Relaxed surfaces of Co3Pt7 (C2/m)

Miller indices refer to the conventional cell with roughly a = 14.0 Å, b = 3.9 Å, c = 5.5 Å, beta = 101.4°. A slab's termination, or an adsorbate's site, needn't be the most stable one. Unless it was free, the lattice is the bulk crystal's, which may come from another functional.

A (510) slab (12 Co and 28 Pt atoms, net moment 34.2 μB), relaxed in RPBE:
40
Lattice="5.5105 0 0 -1.371 11.9069 0 0 0 21.0699" pbc="T T F"
Pt 2.742 1.601 7.136
Pt 1.391 8.741 7.142
Pt 0.024 1.637 7.19
Pt 4.186 4.011 7.174
Co 0.006 6.333 7.242
Pt 2.732 6.378 7.174
Pt 4.111 8.755 7.151
Pt -0.02 11.17 7.167
Co 1.332 4.005 7.307
Co 2.757 11.161 7.263
Co 0.033 3.187 9.326
Co 1.354 0.872 9.422
Pt 2.723 3.205 9.416
Pt 1.368 5.569 9.396
Pt 4.122 5.605 9.428
Pt 0.01 7.989 9.428
Co 2.767 8.003 9.362
Pt 1.404 10.351 9.399
Pt 4.179 0.856 9.453
Pt 4.178 10.394 9.479
Co 0.044 0.032 11.648
Pt 2.729 0.049 11.617
Pt 1.359 2.417 11.591
Pt 0.017 4.822 11.642
Pt 1.415 7.206 11.642
Pt 4.133 2.46 11.671
Co 2.77 4.808 11.708
Pt 4.169 7.243 11.674
Co -0.006 9.625 11.744
Pt 2.814 9.606 11.654
Co 2.78 1.65 13.807
Co 0.02 6.478 13.828
Co 4.205 8.807 13.763
Pt 0.046 1.641 13.903
Pt 1.426 4.057 13.919
Pt 4.146 4.071 13.927
Pt 2.805 6.433 13.896
Pt 1.351 8.8 13.896
Pt 0.002 11.175 13.88
Pt 2.795 11.211 13.933

A (510) slab with O added as an adsorbate (24 Co, 1 O and 56 Pt atoms, net moment 68.5 μB), relaxed in RPBE with the first 40 atoms held:
81
Lattice="11.0211 0 0 -1.371 11.9069 0 0 0 21.0699" pbc="T T F"
Pt 0.024 1.637 5.94
Pt 2.742 1.601 5.886
Pt 5.535 1.637 5.94
Pt 8.253 1.601 5.886
Pt 4.186 4.011 5.924
Pt 9.697 4.011 5.924
Pt 2.732 6.378 5.924
Pt 8.242 6.378 5.924
Pt 1.391 8.741 5.892
Pt 6.901 8.741 5.892
Pt 4.111 8.755 5.901
Pt 9.621 8.755 5.901
Pt -0.02 11.17 5.917
Pt 5.491 11.17 5.917
Co 0.006 6.333 5.992
Co 5.517 6.333 5.992
Co 2.757 11.161 6.013
Co 8.268 11.161 6.013
Co 1.332 4.005 6.057
Co 6.843 4.005 6.057
Co 0.033 3.187 8.076
Co 5.543 3.187 8.076
Pt 1.368 5.569 8.146
Pt 6.879 5.569 8.146
Co 2.767 8.003 8.112
Co 8.278 8.003 8.112
Pt 1.404 10.351 8.149
Pt 6.915 10.351 8.149
Co 1.354 0.872 8.172
Pt 4.179 0.856 8.203
Co 6.865 0.872 8.172
Pt 9.69 0.856 8.203
Pt 2.723 3.205 8.166
Pt 8.234 3.205 8.166
Pt 4.122 5.605 8.178
Pt 9.633 5.605 8.178
Pt 0.01 7.989 8.178
Pt 5.52 7.989 8.178
Pt 4.178 10.394 8.229
Pt 9.688 10.394 8.229
Pt 1.358 2.415 10.335
Pt 6.87 2.419 10.339
Co 0.051 0.031 10.388
Pt 2.735 0.05 10.365
Co 5.558 0.033 10.391
Pt 8.242 0.052 10.359
Pt 4.133 2.466 10.413
Pt 9.646 2.461 10.413
Pt 0.016 4.824 10.389
Pt 5.528 4.833 10.4
Pt 1.414 7.214 10.381
Pt 6.92 7.213 10.402
Pt 9.675 7.247 10.414
Pt 4.174 7.252 10.445
Pt 2.82 9.608 10.408
Pt 8.311 9.603 10.417
Co 2.766 4.805 10.45
Co 8.278 4.806 10.456
Co -0.012 9.634 10.484
Co 5.506 9.626 10.488
Co 9.707 8.813 12.51
Pt 0.05 1.638 12.649
Co 2.774 1.646 12.553
Co 8.303 1.646 12.555
Pt 2.727 6.394 12.621
Pt 8.366 6.404 12.632
Co 0.019 6.477 12.575
Pt 1.344 8.804 12.637
Co 4.139 8.831 12.613
Pt 0.014 11.179 12.627
Pt 5.526 11.228 12.615
Pt 5.545 1.649 12.652
Pt 1.418 4.028 12.667
Pt 9.658 4.044 12.678
Pt 4.137 4.057 12.676
Pt 6.934 4.052 12.671
Co 5.516 6.369 12.696
Pt 6.982 8.857 12.693
Pt 2.804 11.208 12.683
Pt 8.327 11.233 12.669
O 5.395 7.938 13.707

A (510) slab with O added as an adsorbate (24 Co, 1 O and 56 Pt atoms, net moment 68.8 μB), relaxed in RPBE with the first 40 atoms held:
81
Lattice="11.0211 0 0 -1.371 11.9069 0 0 0 21.0699" pbc="T T F"
Pt 0.024 1.637 5.94
Pt 2.742 1.601 5.886
Pt 5.535 1.637 5.94
Pt 8.253 1.601 5.886
Pt 4.186 4.011 5.924
Pt 9.697 4.011 5.924
Pt 2.732 6.378 5.924
Pt 8.242 6.378 5.924
Pt 1.391 8.741 5.892
Pt 6.901 8.741 5.892
Pt 4.111 8.755 5.901
Pt 9.621 8.755 5.901
Pt -0.02 11.17 5.917
Pt 5.491 11.17 5.917
Co 0.006 6.333 5.992
Co 5.517 6.333 5.992
Co 2.757 11.161 6.013
Co 8.268 11.161 6.013
Co 1.332 4.005 6.057
Co 6.843 4.005 6.057
Co 0.033 3.187 8.076
Co 5.543 3.187 8.076
Pt 1.368 5.569 8.146
Pt 6.879 5.569 8.146
Co 2.767 8.003 8.112
Co 8.278 8.003 8.112
Pt 1.404 10.351 8.149
Pt 6.915 10.351 8.149
Co 1.354 0.872 8.172
Pt 4.179 0.856 8.203
Co 6.865 0.872 8.172
Pt 9.69 0.856 8.203
Pt 2.723 3.205 8.166
Pt 8.234 3.205 8.166
Pt 4.122 5.605 8.178
Pt 9.633 5.605 8.178
Pt 0.01 7.989 8.178
Pt 5.52 7.989 8.178
Pt 4.178 10.394 8.229
Pt 9.688 10.394 8.229
Pt 1.36 2.419 10.335
Pt 6.871 2.42 10.341
Co 0.048 0.044 10.387
Pt 2.733 0.05 10.365
Co 5.558 0.028 10.391
Pt 8.24 0.052 10.361
Pt 4.137 2.458 10.406
Pt 9.643 2.462 10.414
Pt 0.006 4.819 10.379
Pt 5.519 4.829 10.399
Pt 1.422 7.184 10.407
Pt 4.162 7.246 10.421
Pt 6.913 7.213 10.404
Pt 9.681 7.249 10.42
Pt 2.816 9.601 10.411
Pt 8.33 9.615 10.391
Co 2.774 4.819 10.46
Co 8.275 4.811 10.451
Co -0.01 9.638 10.482
Co 5.497 9.613 10.511
Co 9.701 8.822 12.509
Pt 0.052 1.662 12.649
Co 2.775 1.659 12.551
Co 8.3 1.653 12.552
Pt 1.413 4.07 12.644
Pt 8.335 6.427 12.643
Co 0.026 6.468 12.575
Pt 1.291 8.827 12.631
Pt 6.965 8.848 12.632
Co 4.198 8.874 12.602
Pt -0.003 11.199 12.626
Pt 5.518 11.189 12.623
Pt 5.566 1.642 12.651
Pt 4.128 4.015 12.665
Pt 6.936 4.059 12.671
Pt 9.652 4.066 12.676
Pt 2.733 6.43 12.732
Co 5.62 6.434 12.678
Pt 2.793 11.221 12.684
Pt 8.311 11.247 12.683
O 4.347 7.36 13.712

A (11-2) slab (15 Co and 35 Pt atoms, net moment 43.9 μB), relaxed in r2SCAN:
50
Lattice="7.2062 0 0 3.0557 8.9 0 0 0 23.1678" pbc="T T F"
Pt 6.185 1.199 7.143
Pt 5.616 3.856 7.144
Pt 3.019 4.742 7.134
Pt 7.693 5.654 7.137
Pt 9.729 7.383 7.141
Pt 1.607 0.233 7.157
Pt 3.622 2.02 7.161
Co 1.01 2.937 7.209
Co 5.114 6.491 7.224
Co 7.153 8.323 7.219
Co 3.113 0.568 9.315
Co 5.105 2.369 9.318
Co 2.034 5.912 9.302
Pt 6.658 6.832 9.345
Pt 0.515 1.452 9.394
Pt 2.611 3.211 9.403
Pt 7.201 4.13 9.367
Pt 4.62 4.996 9.429
Pt 4.075 7.69 9.393
Pt 8.68 8.611 9.36
Pt 4.621 0.89 11.54
Pt 2.051 1.748 11.603
Pt 6.651 2.66 11.567
Co 4.171 3.516 11.563
Pt 1.534 4.417 11.584
Co 6.104 5.317 11.605
Pt 3.625 6.173 11.601
Pt 8.224 7.086 11.565
Pt 5.654 7.943 11.627
Co 3.062 8.867 11.584
Pt 5.655 3.838 13.739
Pt 1.595 0.223 13.808
Pt 6.201 1.144 13.774
Pt 3.618 2.002 13.823
Pt 3.074 4.703 13.8
Pt 7.665 5.622 13.765
Pt 2.554 7.381 13.774
Co 1.035 2.922 13.866
Co 5.17 6.464 13.85
Co 7.163 8.265 13.852
Co 3.122 0.51 15.949
Co 5.161 2.342 15.944
Pt 0.546 1.45 16.027
Pt 2.583 3.179 16.031
Pt 7.256 4.091 16.034
Pt 4.66 4.978 16.024
Co 2.059 5.896 15.959
Pt 6.653 6.813 16.007
Pt 4.091 7.634 16.025
Pt 8.668 8.6 16.011

A (510) slab (15 Co and 35 Pt atoms, net moment 43.4 μB), relaxed in r2SCAN:
50
Lattice="5.4498 0 0 -1.341 11.7645 0 0 0 23.2082" pbc="T T F"
Pt 2.734 1.574 7.15
Pt 1.406 8.635 7.146
Pt 4.095 8.646 7.137
Pt 0.053 1.623 7.171
Pt 4.175 3.959 7.182
Co 0.002 6.303 7.201
Pt 2.722 6.305 7.152
Pt 0.009 11.033 7.162
Co 2.767 11.009 7.24
Co 1.384 3.921 7.272
Co 1.397 0.854 9.338
Co 0.032 3.154 9.324
Pt 1.359 5.492 9.343
Co 2.758 7.898 9.325
Pt 4.159 0.843 9.424
Pt 2.732 3.165 9.401
Pt 4.091 5.546 9.397
Pt 0.027 7.893 9.397
Pt 1.417 10.231 9.384
Pt 4.159 10.258 9.447
Co 0.064 0.036 11.536
Pt 2.715 0.059 11.58
Pt 1.37 2.382 11.559
Pt 4.107 2.425 11.644
Pt 0.043 4.771 11.604
Co 2.768 4.771 11.604
Pt 1.429 7.117 11.564
Pt 4.165 7.16 11.649
Pt 2.821 9.483 11.629
Co 0.022 9.506 11.672
Pt 0.059 1.649 13.812
Pt 1.445 3.996 13.811
Pt 2.804 6.377 13.808
Pt 1.377 8.699 13.784
Pt 0.035 11.049 13.761
Pt 2.777 11.076 13.824
Co 2.777 1.644 13.883
Pt 4.176 4.049 13.865
Co 0.053 6.388 13.885
Co 4.138 8.687 13.871
Co 4.152 5.621 15.936
Co 0.084 3.238 16.007
Pt 1.361 5.583 16.026
Pt 0.033 7.919 16.037
Co 1.428 10.297 15.968
Pt 4.186 10.273 16.047
Pt 1.44 0.896 16.071
Pt 4.13 0.907 16.062
Pt 2.813 3.237 16.056
Pt 2.801 7.967 16.059

A (310) slab (12 Co and 28 Pt atoms, net moment 35 μB), relaxed in r2SCAN:
40
Lattice="5.4498 0 0 -1.341 8.9194 0 0 0 25.3289" pbc="T T F"
Pt 0.049 2.014 7.274
Co 2.679 1.939 7.381
Pt 0.029 8.677 7.72
Pt 2.737 8.663 7.685
Pt 1.374 6.47 8.252
Co 4.098 6.441 8.35
Pt 2.713 4.149 8.721
Pt -0.036 4.228 8.713
Co 1.348 1.846 9.485
Pt 4.048 1.905 9.511
Co 1.388 8.537 10.014
Pt 4.145 8.533 10.099
Pt 2.759 6.204 10.61
Pt 0.056 6.265 10.654
Pt 1.361 3.954 11.148
Co 4.102 3.971 11.12
Pt 2.689 1.631 11.785
Pt -0.015 1.703 11.836
Co 0.06 8.291 12.335
Pt 2.71 8.313 12.37
Co 1.367 6.097 12.994
Pt 4.166 6.074 12.959
Pt 0.079 3.837 13.544
Pt 2.783 3.765 13.493
Pt 1.407 1.514 14.181
Co 4.116 1.497 14.209
Pt 1.371 8.122 14.675
Pt 4.117 8.184 14.719
Pt 2.731 5.854 15.23
Co 0.038 5.85 15.315
Co 1.42 3.622 15.844
Pt 4.169 3.563 15.818
Pt 2.804 1.24 16.616
Pt 0.055 1.319 16.608
Co 2.779 7.947 16.979
Pt 0.053 7.918 17.077
Pt 1.397 5.71 17.609
Pt 4.14 5.724 17.644
Co 0.088 3.529 17.948
Pt 2.719 3.454 18.055

A (30-1) slab (18 Co and 42 Pt atoms, net moment 52.8 μB), relaxed in r2SCAN:
60
Lattice="3.8356 0 0 0 19.3032 0 0 0 23.9673" pbc="T T F"
Co 0 0.02 7.226
Pt 1.918 2.041 7.193
Pt 1.918 5.706 7.198
Pt 0 7.682 7.224
Pt 1.918 9.621 7.216
Pt 0 11.567 7.191
Pt 1.918 13.507 7.206
Co 0 15.448 7.217
Pt 1.918 17.365 7.169
Co 0 3.851 7.279
Pt 1.918 0.009 9.047
Co 1.918 7.706 9.022
Pt 0 1.984 9.083
Co 1.918 3.85 9.05
Pt 0 5.691 9.072
Pt 0 9.703 9.121
Co 1.918 11.573 9.074
Pt 0 13.47 9.118
Pt 1.918 15.435 9.104
Pt 0 17.366 9.103
Co 0 0.022 11.019
Pt 1.918 1.863 11.04
Pt 1.918 5.805 11.026
Pt 0 7.719 10.978
Pt 1.918 9.679 11.01
Co 0 11.567 10.968
Pt 1.918 13.446 11.006
Co 0 15.451 11.019
Pt 1.918 17.433 11.036
Pt 0 3.856 11.066
Pt 0 1.875 12.931
Co 1.918 3.858 12.948
Pt 0 13.503 12.941
Pt 1.918 15.452 12.901
Pt 0 17.445 12.928
Co 1.918 19.286 12.948
Pt 0 5.862 12.961
Co 1.918 7.741 13
Pt 0 9.629 12.957
Pt 1.918 11.589 12.989
Pt 1.918 5.838 14.849
Pt 1.918 9.605 14.847
Pt 1.918 1.942 14.864
Pt 0 3.873 14.863
Co 0 7.735 14.894
Co 0 11.602 14.946
Pt 1.918 13.617 14.895
Co 0 15.458 14.917
Pt 1.918 17.324 14.884
Pt 0 19.299 14.92
Pt 1.918 11.626 16.744
Co 1.918 15.457 16.689
Co 1.918 19.288 16.741
Pt 0 1.943 16.798
Co 1.918 3.86 16.751
Pt 0 5.801 16.761
Pt 1.918 7.741 16.777
Pt 0 9.687 16.751
Pt 0 13.602 16.77
Pt 0 17.267 16.774

A (010) slab (18 Co and 42 Pt atoms, net moment 52.1 μB), relaxed in r2SCAN:
60
Lattice="5.4498 0 0 -2.6821 13.6314 0 0 0 23.809" pbc="T T F"
Pt 2.725 0 7.124
Pt 0.076 2.747 7.133
Pt 2.752 5.409 7.146
Pt 0.022 5.455 7.139
Pt 0.016 8.223 7.146
Pt 2.746 8.176 7.139
Pt 2.692 10.885 7.133
Co 0 0 7.171
Co 2.736 2.728 7.17
Co 0.031 10.903 7.17
Co -1.341 6.816 8.922
Pt 4.124 1.348 9.012
Pt 1.403 1.415 9.043
Pt 4.044 4.045 9.032
Co 1.358 4.078 8.991
Pt 1.384 6.816 9.021
Pt -1.277 9.587 9.032
Co 1.41 9.554 8.991
Pt 1.365 12.216 9.043
Pt -1.356 12.284 9.012
Pt 2.712 5.404 10.935
Pt -0.01 5.468 10.926
Pt 0.056 8.227 10.935
Pt 2.777 8.163 10.926
Co 0 0 10.955
Pt 2.725 0 10.958
Pt 0.047 2.741 10.958
Co 2.709 2.775 10.951
Co 0.059 10.857 10.951
Pt 2.721 10.891 10.958
Pt 4.118 1.347 12.883
Pt 1.397 1.411 12.874
Co 1.4 4.041 12.858
Pt 4.062 4.075 12.851
Co -1.341 6.816 12.854
Pt 1.384 6.816 12.851
Pt -1.294 9.556 12.851
Co 1.368 9.59 12.858
Pt 1.371 12.22 12.874
Pt -1.351 12.284 12.883
Pt 2.725 0 14.788
Co 2.751 2.738 14.818
Pt 0.064 2.771 14.777
Pt 2.706 5.401 14.766
Pt -0.015 5.468 14.797
Pt 0.062 8.231 14.766
Pt 2.783 8.164 14.797
Co 0.017 10.893 14.818
Pt 2.703 10.86 14.777
Co 0 0 14.887
Co 1.372 4.088 16.639
Co -1.341 6.816 16.638
Co 1.395 9.544 16.639
Pt 1.357 1.407 16.663
Pt 4.087 1.36 16.67
Pt 4.033 4.069 16.676
Pt 1.384 6.816 16.685
Pt -1.265 9.562 16.676
Pt 1.411 12.225 16.663
Pt -1.319 12.271 16.67

A (512) slab (21 Co and 49 Pt atoms, net moment 61.1 μB), relaxed in r2SCAN:
70
Lattice="9.41 0 0 -2.3695 9.5201 0 0 0 25.0397" pbc="T T F"
Co 7.052 6.784 6.857
Pt 6.326 4.331 7.309
Co 0.02 7.774 7.62
Pt 4.811 7.821 7.561
Co 0.863 1.761 7.935
Pt 5.623 1.8 7.878
Pt -0.738 5.323 8.044
Pt 4.005 5.239 8.159
Pt 2.387 8.773 8.337
Pt 7.142 8.827 8.273
Pt 8.014 2.682 8.544
Pt 3.219 2.763 8.681
Pt 1.632 6.23 8.924
Co 6.243 6.229 9.067
Co 7.169 0.263 9.246
Pt 2.422 0.25 9.254
Pt 0.896 3.709 9.619
Co 5.522 3.712 9.691
Pt -0.772 7.212 10.003
Pt 3.905 7.232 10.012
Pt 4.728 1.136 10.314
Pt 0.057 1.198 10.345
Co 3.186 4.619 10.556
Pt 7.866 4.657 10.617
Co 1.6 8.189 10.894
Pt 6.292 8.209 10.968
Co 2.419 2.199 11.231
Pt 7.136 2.144 11.289
Pt 5.511 5.638 11.532
Pt 0.842 5.665 11.534
Pt -0.733 9.141 11.885
Pt 3.97 9.191 11.961
Co 0.068 3.086 12.171
Pt 4.745 3.139 12.154
Co -1.524 6.633 12.52
Pt 3.181 6.633 12.52
Pt 3.987 0.606 12.885
Co 8.664 0.66 12.868
Pt 2.392 4.075 13.079
Pt 7.095 4.124 13.155
Pt 0.851 7.628 13.508
Pt 5.52 7.601 13.506
Co 6.313 1.546 13.809
Pt 1.596 1.602 13.75
Pt 0.07 5.056 14.072
Co 4.763 5.076 14.146
Pt -1.504 8.608 14.422
Co 3.176 8.647 14.484
Pt 8.675 2.547 14.695
Pt 4.004 2.609 14.725
Pt 2.457 6.034 15.028
Pt 7.134 6.053 15.037
Co 3.21 0.034 15.349
Pt 7.836 0.037 15.421
Co 1.563 3.482 15.794
Pt 6.31 3.495 15.786
Co 0.12 7.037 15.973
Pt 4.73 7.036 16.116
Pt 5.512 0.983 16.358
Pt 0.718 1.063 16.495
Pt 3.975 4.493 16.702
Pt -0.78 4.439 16.766
Pt 2.357 8.026 16.88
Pt 7.101 7.943 16.996
Co 7.869 1.985 17.104
Pt 3.108 1.945 17.161
Co 6.342 5.492 17.42
Pt 1.552 5.444 17.478
Pt 0.036 8.934 17.731
Co -0.69 6.482 18.183

A (201) slab (9 Co and 21 Pt atoms, net moment 25.7 μB), relaxed in r2SCAN with the first 10 atoms held:
30
Lattice="3.8356 0 0 1.9178 9.6213 0 0 0 23.9424" pbc="T T F"
Pt 3.836 0.007 10.992
Co 1.918 1.918 10.994
Pt 3.836 3.83 10.996
Co 1.918 5.83 10.971
Co 3.836 7.628 11.017
Pt 1.918 3.842 12.924
Pt 3.836 5.784 12.877
Pt 1.918 7.679 12.881
Pt 1.918 0.004 12.967
Pt 3.836 1.899 12.972
Pt 1.918 5.833 7.138
Pt 1.918 9.589 7.129
Co 1.918 1.851 7.195
Co 3.836 3.945 7.232
Co 3.836 7.691 7.172
Pt 3.836 1.946 8.994
Pt 1.918 3.837 9.002
Pt 3.836 5.799 9.121
Pt 1.918 7.683 9.125
Pt 3.836 9.606 9.061
Pt 3.836 3.856 14.846
Pt 3.836 7.666 14.849
Co 3.836 0.012 14.903
Co 1.918 1.883 14.925
Co 1.918 5.774 14.871
Pt 1.918 0.009 16.706
Pt 3.836 1.879 16.71
Pt 1.918 3.837 16.727
Pt 3.836 5.76 16.747
Pt 1.918 7.686 16.731

A (40-1) slab (12 Co and 28 Pt atoms, net moment 35.3 μB), relaxed in r2SCAN with the first 15 atoms held:
40
Lattice="3.8356 0 0 1.9178 11.7397 0 0 0 26.534" pbc="T T F"
Co 1.918 11.124 10.973
Pt 1.918 1.231 11.227
Pt 3.836 3.179 11.552
Pt 1.918 5.084 11.856
Pt 3.836 6.988 12.16
Pt 1.918 8.936 12.485
Co 3.836 10.784 12.739
Pt 3.836 0.917 13.096
Co 1.918 2.865 13.438
Pt 3.836 4.813 13.78
Co 1.918 6.686 14.137
Pt 3.836 8.534 14.391
Pt 1.918 10.482 14.716
Pt 1.918 0.646 15.02
Pt 3.836 2.551 15.324
Co 3.836 0.192 7.327
Pt 1.918 2.024 7.491
Co 3.836 3.791 7.836
Pt 1.918 5.65 8.069
Pt 3.836 7.582 8.442
Pt 1.918 9.492 8.665
Pt 3.836 11.38 8.864
Pt 3.836 1.647 9.364
Co 1.918 3.52 9.604
Pt 3.836 5.32 9.916
Co 1.918 7.299 10.226
Pt 3.836 9.304 10.595
Pt 1.918 4.512 15.658
Co 3.836 6.354 16.011
Pt 1.918 8.198 16.26
Co 3.836 10.16 16.682
Pt 3.836 0.386 16.94
Co 1.918 2.232 17.218
Pt 3.836 4.173 17.57
Pt 1.918 6.085 17.951
Pt 3.836 7.99 18.154
Pt 1.918 9.893 18.462
Pt 1.918 0.114 18.801
Co 3.836 1.929 18.964
Pt 1.918 3.591 19.324

A (100) slab (12 Co and 28 Pt atoms, net moment 34.6 μB), relaxed in r2SCAN:
40
Lattice="5.4498 0 0 0 7.6712 0 0 0 27.8514" pbc="T T F"
Pt 2.75 0 7.277
Co 0.055 0 7.41
Pt 4.13 1.947 8.432
Pt 4.13 5.724 8.432
Pt 1.452 1.955 8.51
Pt 1.452 5.716 8.51
Co 2.724 0 9.801
Pt 0.061 3.836 9.769
Co 2.77 3.836 9.787
Pt 0.08 0 9.945
Co 1.411 1.948 11.143
Co 1.411 5.723 11.143
Pt 4.089 1.924 11.191
Pt 4.089 5.747 11.191
Pt 2.703 0 12.47
Pt 2.726 3.836 12.497
Pt 5.433 0 12.619
Pt 0.017 3.836 12.559
Pt 1.384 1.918 13.926
Co 4.109 1.93 13.926
Co 4.109 5.741 13.926
Pt 1.384 5.753 13.926
Pt 2.784 0 15.233
Pt 2.75 3.836 15.293
Pt 0.065 0 15.382
Pt 0.042 3.836 15.354
Co 1.357 1.948 16.709
Pt 4.129 1.924 16.661
Co 1.357 5.723 16.709
Pt 4.129 5.747 16.661
Pt 2.687 0 17.906
Co 0.043 0 18.051
Pt 2.707 3.836 18.082
Co 5.448 3.836 18.064
Pt 1.316 1.955 19.342
Pt 1.316 5.716 19.342
Pt 4.088 1.947 19.419
Pt 4.088 5.724 19.419
Co 2.713 0 20.441
Pt 0.018 0 20.574

A (210) slab (21 Co and 49 Pt atoms, net moment 61.3 μB), relaxed in r2SCAN with the first 28 atoms held:
70
Lattice="5.4498 0 0 -2.6821 15.6417 0 0 0 26.566" pbc="T T F"
Co 0.062 9.45 11.08
Pt 2.721 9.484 11.099
Pt 1.417 13.999 11.44
Pt -1.294 14.048 11.467
Pt 2.721 2.83 11.756
Pt 0.01 2.879 11.784
Co 1.364 7.428 12.143
Pt 4.156 7.394 12.124
Pt 0.043 11.879 12.447
Co 2.768 11.879 12.447
Co 1.403 0.689 12.752
Pt 4.062 0.723 12.771
Pt 2.758 5.238 13.111
Pt 0.047 5.287 13.139
Pt 1.38 9.711 13.427
Pt -1.331 9.76 13.455
Co 0.023 14.309 13.814
Pt 2.815 14.275 13.795
Pt 1.384 3.118 14.119
Co 4.109 3.118 14.119
Co 0.062 7.569 14.423
Pt 2.721 7.603 14.442
Pt 1.417 12.118 14.782
Pt -1.294 12.167 14.81
Pt 2.721 0.949 15.099
Pt 0.01 0.998 15.126
Co 1.364 5.547 15.486
Pt 4.156 5.513 15.467
Pt 0.04 2.668 7.382
Co 2.717 2.694 7.452
Pt 4.089 0.317 8.077
Pt 1.404 0.412 8.099
Pt 1.411 4.86 8.169
Pt 4.121 4.936 8.211
Pt -1.278 9.255 8.913
Co 1.354 9.145 9.03
Pt 0.017 13.875 9.057
Co 2.755 13.853 9.143
Co 1.377 2.62 9.538
Pt 2.751 6.993 9.48
Pt 4.066 2.636 9.557
Pt 0.02 7.01 9.613
Pt 1.362 11.618 9.999
Pt -1.384 11.704 9.97
Co 2.739 0.524 10.389
Pt 0.044 0.508 10.485
Pt 1.401 5.048 10.784
Co 4.107 5.003 10.78
Pt 0.047 10.011 15.803
Co 2.764 10.017 15.836
Pt 1.388 14.48 16.077
Co -1.304 14.491 16.153
Pt 0.037 3.419 16.564
Pt 2.781 3.371 16.561
Pt 1.369 7.866 16.707
Pt -1.347 7.912 16.776
Pt 2.814 12.329 17.086
Co 0.059 12.394 17.129
Co 4.105 1.249 17.387
Pt 1.395 1.236 17.478
Co 0.027 5.785 17.7
Pt 2.689 5.778 17.746
Pt 1.471 10.243 18.28
Pt -1.26 10.304 18.287
Pt 0.056 14.806 18.424
Pt 2.811 14.819 18.444
Co 2.809 8.168 18.95
Pt 0.078 8.035 19.034
Co -1.266 12.705 19.201
Pt 1.398 12.692 19.307
